Relaxed structures: In0.625Al0.0625Ga0.3125As/In0.5Al0.5As0.0625P0.9375 on InP(001)

Each layer is strained to the substrate's lattice, and an alloy is one quasirandom cell.

Bulk In0.5Al0.5As0.0625P0.9375, strained in its (001) plane (8 Al, 1 As, 8 In and 15 P atoms), relaxed in r2SCAN+rVV10:
32
Lattice="8.3226 0 0 0 8.3226 0 0 0 10.8971" pbc="T T T"
Al 4.171 0.028 0.601
In 8.321 0.033 0.594
Al 0.029 4.128 0.61
Al 4.135 4.128 0.622
P 6.243 4.162 1.807
P 2.082 4.048 1.917
P 6.134 8.32 1.928
As 2.195 0.105 2.045
In 6.203 2.12 3.345
Al 2.107 2.161 3.386
In 2.112 6.16 3.387
In 6.203 6.201 3.352
P 0.098 2.093 4.664
P 4.051 2.207 4.779
P 8.311 6.239 4.781
P 4.167 6.13 4.896
In 0.039 0.04 6.185
In 4.124 0.04 6.19
In 0.031 4.128 6.198
Al 4.134 4.132 6.196
P 6.132 4.043 7.497
P 6.244 0.109 7.609
P 2.195 4.159 7.614
P 2.081 0 7.727
Al 2.114 2.11 8.908
Al 6.211 2.116 8.888
Al 2.114 6.209 8.918
In 6.208 6.199 8.895
P 8.319 2.2 10.092
P 4.169 2.086 10.204
P 0.104 6.126 10.203
P 4.056 6.234 10.315

A superlattice of the two layers (14 Al, 26 As, 7 Ga, 27 In and 22 P atoms), relaxed in r2SCAN:
96
Lattice="8.3226 0 0 0 8.3226 0 0 0 34.251" pbc="T T T"
In 0.017 0.033 0.695
Ga 4.142 0.026 0.68
Ga 0.003 4.141 0.666
Al 4.152 4.144 0.694
As 2.075 4.147 2.033
As 6.242 4.122 2.014
As 6.128 0.042 2.115
As 2.194 0.024 2.155
In 2.116 6.204 3.635
In 6.202 6.207 3.592
In 2.118 2.131 3.705
In 6.202 2.123 3.703
As 8.309 6.246 5.121
As 8.321 2.075 5.23
As 4.171 6.141 5.24
As 4.161 2.195 5.35
In 8.319 4.207 6.741
Ga 4.164 4.217 6.751
In 4.163 8.284 6.753
In 8.319 8.274 6.75
As 2.185 4.259 8.209
As 6.136 4.258 8.215
As 2.079 8.221 8.324
As 6.243 8.222 8.33
In 2.122 2.111 9.726
In 6.202 2.112 9.729
Ga 2.119 6.205 9.719
Ga 6.205 6.204 9.724
As 0.002 6.13 11.047
As 0.001 2.188 11.23
As 4.16 6.234 11.163
As 4.162 2.065 11.348
Ga 0.004 4.209 12.595
Al 4.161 4.192 12.591
Ga 4.164 8.267 12.627
In 8.32 8.271 12.587
As 2.096 4.195 13.942
As 6.23 4.205 13.933
As 2.17 8.292 14.056
As 6.154 8.282 14.067
In 2.121 2.118 15.547
In 6.207 2.129 15.53
In 2.121 6.205 15.615
In 6.205 6.192 15.636
As 8.318 2.185 17.067
As 0.013 6.132 17.148
As 4.173 2.095 17.181
As 4.151 6.221 17.264
Al 4.194 0.022 18.537
In 8.305 0.023 18.548
Al 0.015 4.13 18.555
Al 4.152 4.13 18.578
P 6.247 4.153 19.779
P 6.129 0.002 19.899
P 2.08 4.057 19.853
As 2.201 0.099 19.972
In 6.203 2.118 21.318
Al 2.108 2.161 21.32
In 2.112 6.165 21.335
In 6.201 6.199 21.315
P 0.108 2.092 22.616
P 4.042 2.208 22.732
P 8.314 6.239 22.736
P 4.162 6.129 22.853
In 0.044 0.041 24.138
In 4.121 0.041 24.143
Al 4.13 4.132 24.15
In 0.035 4.128 24.152
P 6.131 4.043 25.447
P 6.245 0.111 25.559
P 2.197 4.16 25.57
P 2.08 0 25.683
Al 6.21 2.116 26.838
In 6.206 6.2 26.847
Al 2.113 2.111 26.86
Al 2.114 6.21 26.871
P 8.319 2.207 28.038
P 4.167 2.082 28.155
P 0.105 6.121 28.153
P 4.053 6.24 28.27
In 0.001 0.035 29.424
Al 4.167 0.031 29.461
Al 0.032 4.127 29.463
Al 4.135 4.128 29.46
P 6.233 4.163 30.643
P 6.148 0 30.764
P 2.097 4.043 30.768
As 2.173 0.115 30.898
In 6.204 2.122 32.181
In 2.108 6.164 32.224
In 6.204 6.203 32.185
Al 2.108 2.167 32.254
P 0.081 2.191 33.533
P 4.072 2.114 33.639
P 8.308 6.144 33.628
P 4.167 6.227 33.733
